Relaxed surfaces of ZnInAsTe (R3m)

Miller indices refer to the conventional cell with roughly a = 4.4 Å, c = 21.5 Å. A slab's termination, or an adsorbate's site, needn't be the most stable one. Unless it was free, the lattice is the bulk crystal's, which may come from another functional.

A (11-20) slab (7 As, 7 In, 7 Te and 7 Zn atoms), relaxed in r2SCAN+rVV10:
28
Lattice="7.4526 0 0 2.4842 7.0315 0 0 0 27.2482" pbc="T T F"
As 7.589 2.532 6.884
Te 4.972 6.093 6.99
Zn 0.252 0.265 7.647
In 5.307 3.396 7.7
In 1.153 3.22 9.212
Zn 6.116 6.937 9.22
Te 8.626 6.075 9.34
As 3.629 2.338 9.356
As 7.412 2.411 11.441
Te 4.905 6.043 11.448
In 4.903 3.182 11.506
Zn 9.88 7.015 11.488
As 3.637 2.346 13.624
In 1.168 3.228 13.624
Te 8.636 6.078 13.624
Zn 6.131 6.952 13.624
In 4.903 3.182 15.742
As 7.412 2.411 15.807
Te 4.905 6.043 15.8
Zn 9.88 7.015 15.76
As 3.629 2.338 17.892
Te 8.626 6.075 17.909
In 1.153 3.22 18.036
Zn 6.116 6.937 18.029
In 5.307 3.396 19.548
Zn 0.252 0.265 19.601
Te 4.972 6.093 20.258
As 7.589 2.532 20.365

A (01-18) slab (7 As, 7 In, 7 Te and 7 Zn atoms), relaxed in r2SCAN+rVV10 with the first 12 atoms held:
28
Lattice="4.3027 0 0 0 12.173 0 0 0 27.469" pbc="T T F"
As 2.151 10.538 11.516
In 0 12.03 11.475
Te 2.151 4.546 11.649
Zn 0 6.096 11.689
In 2.151 8.989 13.627
As 0 7.496 13.668
Te 0 1.504 13.802
Zn 2.151 3.054 13.842
As 2.151 4.454 15.82
In 0 5.947 15.78
Zn 0 0.012 15.994
Te 2.151 10.635 15.954
As 2.151 4.296 7.012
Te 2.151 10.482 7.107
In 0 5.532 7.761
Zn 0 11.749 7.804
In 2.151 2.891 9.272
As 0 1.403 9.354
Zn 2.151 9.269 9.432
Te 0 7.669 9.543
As 0 1.418 17.97
In 2.151 2.903 17.957
Te 0 7.658 18.065
Zn 2.151 9.259 18.298
Zn 0 5.647 19.666
In 0 11.645 19.717
Te 2.151 4.412 20.392
As 2.151 10.388 20.441

A (01-15) slab (6 As, 6 In, 6 Te and 6 Zn atoms), relaxed in r2SCAN+rVV10 with the first 10 atoms held:
24
Lattice="4.3027 0 0 2.1514 9.3815 0 0 0 29.9091" pbc="T T F"
As 4.303 8.732 11.568
Zn 2.151 4.448 12.756
Te 4.303 2.93 13.072
In 4.303 7.709 13.978
As 2.151 6.265 14.36
Zn 4.303 1.981 15.549
Te 2.151 0.464 15.865
In 2.151 5.242 16.771
As 4.303 3.798 17.153
Zn 4.303 8.896 18.342
Te 4.303 7.618 7.266
Zn 2.151 8.984 7.668
As 4.303 1.765 8.719
In 2.151 3.21 8.696
Zn 4.303 7.028 9.839
Te 2.151 5.489 10.29
In 4.303 0.8 11.251
Te 2.151 7.359 18.653
In 4.303 2.893 19.67
As 2.151 1.386 19.865
Zn 2.151 6.382 21.265
Te 4.303 4.852 21.622
In 4.303 9.206 21.968
As 2.151 8.156 22.954

A (01-12) slab (8 As, 8 In, 8 Te and 8 Zn atoms), relaxed in r2SCAN+rVV10 with the first 12 atoms held:
32
Lattice="7.4574 0 0 0 8.6055 0 0 0 28.3938" pbc="T T F"
As 7.261 0 11.578
Te 3.687 2.151 11.633
As 7.261 4.303 11.578
Te 3.687 6.454 11.633
In 7.215 0 14.197
In 7.215 4.303 14.197
Zn 3.734 2.151 14.284
Zn 3.734 6.454 14.284
Te 2.445 0 15.146
As 6.019 2.151 15.092
Te 2.445 4.303 15.146
As 6.019 6.454 15.092
In 1.856 0 7.94
Zn 6.271 2.253 7.987
As 1.2 2.472 8.011
As 1.2 6.134 8.011
Zn 6.271 6.353 7.987
Te 4.849 0 8.073
Te 4.685 4.303 8.072
In 1.003 2.167 10.633
In 1.003 6.438 10.633
Zn 4.977 4.303 10.688
Zn 4.974 0 10.755
In 5.903 1.946 17.678
In 5.903 6.66 17.678
Zn 2.756 0 17.798
Zn 2.382 4.303 17.831
As 4.822 4.303 18.409
Te 1.15 2.146 18.783
Te 1.15 6.459 18.783
As 4.805 0 19.027
In 6.981 4.303 20
